Relaxed structures: I4/mmm In(101) on Fd-3m YNi2(111)

9 cells of In(101) on 4 of YNi2(111), with [010] along [10-1]; the film is strained by +1.2% and +0.6% in the plane and −1.4% along its normal. The learned potential PET-MAD placed the film on the substrate, for up to three pairs of terminations. DFT then relaxed up to 6 Å on each side of the interface, with the rest of the substrate held and the rest of the film rigid, and the same atoms of each slab alone.

The interface (In45Ni48Y24), relaxed in r2SCAN+rVV10:
117
Lattice="10.0423 0 0 -5.0211 8.6969 0 0 0 38.4" pbc="T T F"
Y 0.013 2.9 7.119
Y 5.034 2.9 7.119
Y -2.498 7.248 7.119
Y 2.523 7.248 7.119
Ni 1.253 0.721 8.634
Ni 3.764 0.725 8.634
Ni 6.274 0.721 8.634
Ni 8.786 0.725 8.634
Ni 2.513 2.896 8.635
Ni 7.534 2.896 8.635
Ni -1.257 5.069 8.634
Ni 1.254 5.073 8.634
Ni 3.764 5.069 8.634
Ni 6.275 5.073 8.634
Ni 0.002 7.244 8.635
Ni 5.023 7.244 8.635
Y 0.001 2.898 10.162
Y 5.023 2.898 10.162
Y -2.509 7.246 10.162
Y 2.512 7.246 10.162
Ni 2.511 1.449 10.658
Ni 7.532 1.449 10.658
Ni 0 5.798 10.658
Ni 5.021 5.798 10.658
Y 2.51 4.346 11.168
Y 7.531 4.346 11.168
Y -0.001 8.695 11.168
Y 5.021 8.695 11.168
Ni 2.511 0 12.693
Ni 7.532 0 12.693
Ni -1.255 2.174 12.693
Ni 1.255 2.174 12.693
Ni 3.766 2.174 12.693
Ni 6.276 2.174 12.693
Ni 0 4.348 12.693
Ni 5.021 4.348 12.693
Ni -3.766 6.523 12.693
Ni -1.255 6.523 12.693
Ni 1.255 6.523 12.693
Ni 3.766 6.523 12.693
Y -2.451 4.366 14.228
Y 2.467 4.373 14.22
Y 0.016 8.64 14.226
Y 10.031 0.009 14.264
Ni 0.015 2.901 14.74
Ni 5.007 2.909 14.684
Ni 2.525 7.236 14.735
Ni -2.514 7.25 14.723
Y 2.519 1.481 15.261
Y 7.522 1.46 15.298
Y 4.997 5.777 15.254
Y 0.049 5.77 15.62
Ni 5.012 1.48 16.672
Ni -1.266 3.596 16.733
Ni 6.249 3.619 16.674
Ni -2.566 5.795 16.696
Ni -3.762 7.977 16.736
Ni -1.28 8.016 16.697
Ni 1.287 8.01 16.705
Ni -0.007 1.464 16.804
Ni 1.34 3.571 16.777
Ni 3.771 3.626 16.754
Ni 2.608 5.755 16.769
Ni 3.764 7.985 16.8
Y 5.211 5.992 18.445
Y 2.447 1.196 18.456
Ni 5.152 0.145 18.6
Y 7.603 1.408 18.552
Ni 7.45 4.145 18.632
Ni 9.987 0.057 18.814
Ni 2.591 4.3 18.909
Y -1.125 6.404 18.95
In 4.966 2.933 19.007
In 0.028 3.256 19.019
In 2.145 7.028 18.986
In -3.446 7.831 20.77
In 4.495 0.26 20.988
In 6.982 4.529 21.091
In 8.846 0.087 21.228
In 0.769 5.31 21.244
In 3.855 5.365 21.178
In 2.419 2.709 21.268
In 7.801 2.311 22.922
In -1.418 6.312 23.216
In 4.781 3.472 23.32
In 2.136 0.723 23.482
In 2.277 6.69 23.501
In 5.437 6.744 23.454
In 5.505 0.474 23.594
In 0.414 3.454 23.569
In 0.533 1.696 25.983
In 3.88 1.696 25.983
In 7.228 1.696 25.983
In -1.141 4.595 25.983
In 2.207 4.595 25.983
In 5.554 4.595 25.983
In -2.815 7.494 25.983
In 0.533 7.494 25.983
In 3.88 7.494 25.983
In -1.134 2.684 28.569
In 2.213 2.684 28.569
In 5.56 2.684 28.569
In -2.808 5.583 28.569
In 0.539 5.583 28.569
In 3.887 5.583 28.569
In -4.482 8.482 28.569
In -1.134 8.482 28.569
In 2.213 8.482 28.569
In 2.21 0.776 31.252
In 5.558 0.776 31.252
In 8.905 0.776 31.252
In 0.537 3.675 31.252
In 3.884 3.675 31.252
In 7.232 3.675 31.252
In -1.137 6.574 31.252
In 2.21 6.574 31.252
In 5.558 6.574 31.252

The strained slab of I4/mmm In(101) alone (In45), relaxed in r2SCAN+rVV10:
45
Lattice="10.0423 0 0 -5.0211 8.6969 0 0 0 24" pbc="T T F"
In 5.728 2.552 6.748
In 0.714 5.452 6.749
In 4.065 5.452 6.747
In 2.382 8.348 6.749
In -4.315 8.358 6.749
In -0.964 8.353 6.748
In -0.973 2.557 6.751
In 2.379 2.556 6.75
In -2.636 5.458 6.751
In 2.121 0.774 9.42
In 5.469 0.773 9.419
In 8.816 0.772 9.42
In 0.446 3.671 9.42
In 3.796 3.673 9.418
In 7.143 3.672 9.419
In -1.224 6.573 9.42
In 2.123 6.569 9.419
In 5.47 6.572 9.419
In 0.563 1.669 11.991
In 3.91 1.669 11.991
In 7.258 1.669 11.991
In -1.111 4.568 11.991
In 2.236 4.568 11.991
In 5.584 4.568 11.991
In -2.785 7.467 11.991
In 0.563 7.467 11.991
In 3.91 7.467 11.991
In -1.105 2.657 14.576
In 2.243 2.657 14.576
In 5.59 2.657 14.576
In -2.778 5.556 14.576
In 0.569 5.556 14.576
In 3.917 5.556 14.576
In -4.452 8.455 14.576
In -1.105 8.455 14.576
In 2.243 8.455 14.576
In 2.24 0.749 17.26
In 5.588 0.749 17.26
In 8.935 0.749 17.26
In 0.567 3.648 17.26
In 3.914 3.648 17.26
In 7.262 3.648 17.26
In -1.107 6.547 17.26
In 2.24 6.547 17.26
In 5.588 6.547 17.26

The interface (In45Ni48Y24), relaxed in r2SCAN+rVV10:
117
Lattice="10.0423 0 0 -5.0211 8.6969 0 0 0 38.4" pbc="T T F"
Ni 0.004 0.003 7.175
Ni 5.025 0.003 7.175
Ni -2.506 4.351 7.175
Ni 2.515 4.351 7.175
Y 0.005 2.894 7.259
Y 5.026 2.894 7.259
Y -2.506 7.242 7.259
Y 2.515 7.242 7.259
Ni 1.272 0.734 9.003
Ni 3.747 0.733 9.002
Ni 6.293 0.734 9.003
Ni 8.768 0.733 9.002
Ni 2.511 2.877 9.002
Ni 7.532 2.877 9.002
Ni -1.238 5.082 9.003
Ni 1.237 5.082 9.002
Ni 3.783 5.082 9.003
Ni 6.258 5.082 9.002
Ni 0.001 7.226 9.002
Ni 5.022 7.226 9.002
Y 0 2.897 10.456
Y 5.021 2.897 10.456
Y -2.511 7.245 10.456
Y 2.511 7.245 10.456
Ni 2.51 1.449 11.034
Ni 7.532 1.449 11.034
Ni 0 5.797 11.034
Ni 5.021 5.797 11.034
Y 2.51 4.345 11.499
Y 7.531 4.345 11.499
Y 0 8.694 11.499
Y 5.021 8.694 11.499
Ni 2.511 0 13.048
Ni 7.532 0 13.048
Ni -1.255 2.174 13.048
Ni 1.255 2.174 13.048
Ni 3.766 2.174 13.048
Ni 6.276 2.174 13.048
Ni 0 4.348 13.048
Ni 5.021 4.348 13.048
Ni -3.766 6.523 13.048
Ni -1.255 6.523 13.048
Ni 1.255 6.523 13.048
Ni 3.766 6.523 13.048
Y 0.004 0.005 14.533
Y -2.491 4.353 14.582
Y 2.495 4.376 14.592
Y 0.021 8.667 14.589
Ni 0.006 2.938 15.114
Ni 5.014 2.889 15.064
Ni -2.471 7.227 15.108
Ni 2.478 7.228 15.068
Y 2.549 1.469 15.53
Y 7.517 1.506 15.648
Y 5.065 5.756 15.632
Y -0.033 5.777 15.704
Ni 3.786 7.979 16.907
Ni 0.009 1.445 17.022
Ni -3.76 7.973 17.013
Ni 5.026 1.472 17.083
Ni 3.797 3.608 17.073
Ni 6.229 3.59 17.05
Ni 2.552 5.824 17.093
Ni 1.301 7.986 17.101
Ni -1.226 3.596 17.216
Ni 1.256 3.637 17.186
Ni -2.513 5.828 17.202
Ni -1.242 7.955 17.184
Y 2.286 1.312 18.563
Y 7.946 0.962 18.805
Y 4.848 6.37 18.778
Y 0.349 5.977 18.864
In 7.248 4.174 19.325
In 5.074 0.387 19.522
In 2.923 4.165 19.503
In -0.018 3.024 19.657
In -2.393 7.162 19.651
In 0.306 0.16 20.892
In 2.487 7.133 20.857
In 3.001 1.744 21.563
In 7.085 2.231 21.701
In 5.473 5.139 21.723
In 0.858 4.552 22.113
In -0.648 7.092 22.094
In -0.256 1.873 23.384
In -3.435 7.62 23.413
In 5.136 0.941 23.493
In 3.401 3.998 23.501
In -2.024 4.647 23.464
In 3.099 7.68 23.574
In 1.39 2.749 25.933
In 4.737 2.749 25.933
In 8.085 2.749 25.933
In -0.284 5.648 25.933
In 3.064 5.648 25.933
In 6.411 5.648 25.933
In -1.957 8.547 25.933
In 1.39 8.547 25.933
In 4.737 8.547 25.933
In 1.397 0.839 28.519
In 4.744 0.839 28.519
In 8.091 0.839 28.519
In -0.277 3.738 28.519
In 3.07 3.738 28.519
In 6.418 3.738 28.519
In -1.951 6.637 28.519
In 1.397 6.637 28.519
In 4.744 6.637 28.519
In -0.28 1.83 31.203
In 3.068 1.83 31.203
In 6.415 1.83 31.203
In -1.953 4.729 31.203
In 1.394 4.729 31.203
In 4.742 4.729 31.203
In -3.627 7.628 31.203
In -0.28 7.628 31.203
In 3.068 7.628 31.203

The interface (In45Ni48Y24), relaxed in r2SCAN+rVV10:
117
Lattice="10.0423 0 0 -5.0211 8.6969 0 0 0 38.4" pbc="T T F"
Ni 1.246 0.717 7.442
Ni 3.77 0.719 7.441
Ni 6.267 0.717 7.442
Ni 8.791 0.719 7.441
Ni 2.508 2.905 7.441
Ni 7.529 2.905 7.441
Ni -1.264 5.066 7.442
Ni 1.26 5.067 7.441
Ni 3.757 5.066 7.442
Ni 6.281 5.067 7.441
Ni -0.003 7.254 7.441
Ni 5.019 7.254 7.441
Y -0.001 2.897 8.504
Y 5.021 2.897 8.504
Y -2.511 7.245 8.504
Y 2.51 7.245 8.504
Ni 2.51 1.448 9.382
Ni 7.531 1.448 9.382
Ni -0.001 5.796 9.382
Ni 5.02 5.796 9.382
Y 2.51 4.346 9.828
Y 7.531 4.346 9.828
Y -0.001 8.695 9.828
Y 5.02 8.695 9.828
Ni -1.246 2.18 11.362
Ni 1.243 2.181 11.363
Ni 3.775 2.18 11.362
Ni 6.264 2.181 11.363
Ni -0.001 4.334 11.363
Ni 5.021 4.334 11.363
Ni -3.757 6.529 11.362
Ni -1.268 6.529 11.363
Ni 1.265 6.529 11.362
Ni 3.753 6.529 11.363
Ni -2.511 8.683 11.363
Ni 2.51 8.683 11.363
Y 0.003 0.015 12.905
Y 5.016 0.005 12.93
Y -2.504 4.34 12.905
Y 2.504 4.334 12.907
Ni -0.002 2.9 13.389
Ni 5.017 2.876 13.405
Ni -2.496 7.26 13.404
Ni 2.494 7.256 13.406
Y 5.017 5.802 13.784
Y 2.505 1.449 13.91
Y 7.531 1.447 13.883
Y 0 5.798 13.864
Ni 0 1.474 15.449
Ni -1.235 3.609 15.447
Ni 1.237 3.611 15.45
Ni 3.781 3.59 15.446
Ni 6.272 3.591 15.438
Ni -2.495 5.813 15.436
Ni 2.51 5.808 15.441
Ni -3.736 7.971 15.447
Ni 3.755 7.966 15.446
Ni 5.02 1.448 15.536
Ni -1.262 7.976 15.529
Ni 1.268 7.968 15.521
Y 5.051 5.759 16.724
Y 7.465 1.383 16.929
Y 0.009 5.894 16.888
Y 2.587 1.413 16.986
Ni 0.022 0.027 17.361
Ni -2.494 4.327 17.365
Ni 2.503 4.318 17.366
Ni 0 8.691 17.705
Y -0.033 2.943 18.088
Y -2.677 7.13 18.322
Y 2.725 7.114 18.286
Y 5.062 3.074 18.356
In 0.132 0.31 19.899
In 2.348 4.081 19.911
In -2.325 4.241 19.919
In 0.031 6.692 19.938
In 3.545 0.839 20.039
In 6.789 0.924 20.043
In 5.007 5.819 20.123
In -0.053 2.954 21.491
In 2.528 7.014 21.559
In 5.113 3.07 21.7
In -2.54 7.04 21.669
In 7.726 0.91 23.064
In 2.465 3.622 23.133
In 7.624 4.165 23.116
In 0.169 6.114 23.093
In 4.213 0.521 23.202
In 0.917 0.566 23.162
In 4.84 6.213 23.175
In 0.776 2.356 25.706
In 4.124 2.356 25.706
In 7.471 2.356 25.706
In -0.897 5.255 25.706
In 2.45 5.255 25.706
In 5.798 5.255 25.706
In -2.571 8.154 25.706
In 0.776 8.154 25.706
In 4.124 8.154 25.706
In 2.473 1.395 28.292
In 5.82 1.395 28.292
In 9.168 1.395 28.292
In 0.799 4.294 28.292
In 4.146 4.294 28.292
In 7.494 4.294 28.292
In -0.875 7.193 28.292
In 2.473 7.193 28.292
In 5.82 7.193 28.292
In 0.819 0.443 30.975
In 4.166 0.443 30.975
In 7.514 0.443 30.975
In -0.855 3.342 30.975
In 2.493 3.342 30.975
In 5.84 3.342 30.975
In -2.529 6.241 30.975
In 0.819 6.241 30.975
In 4.166 6.241 30.975
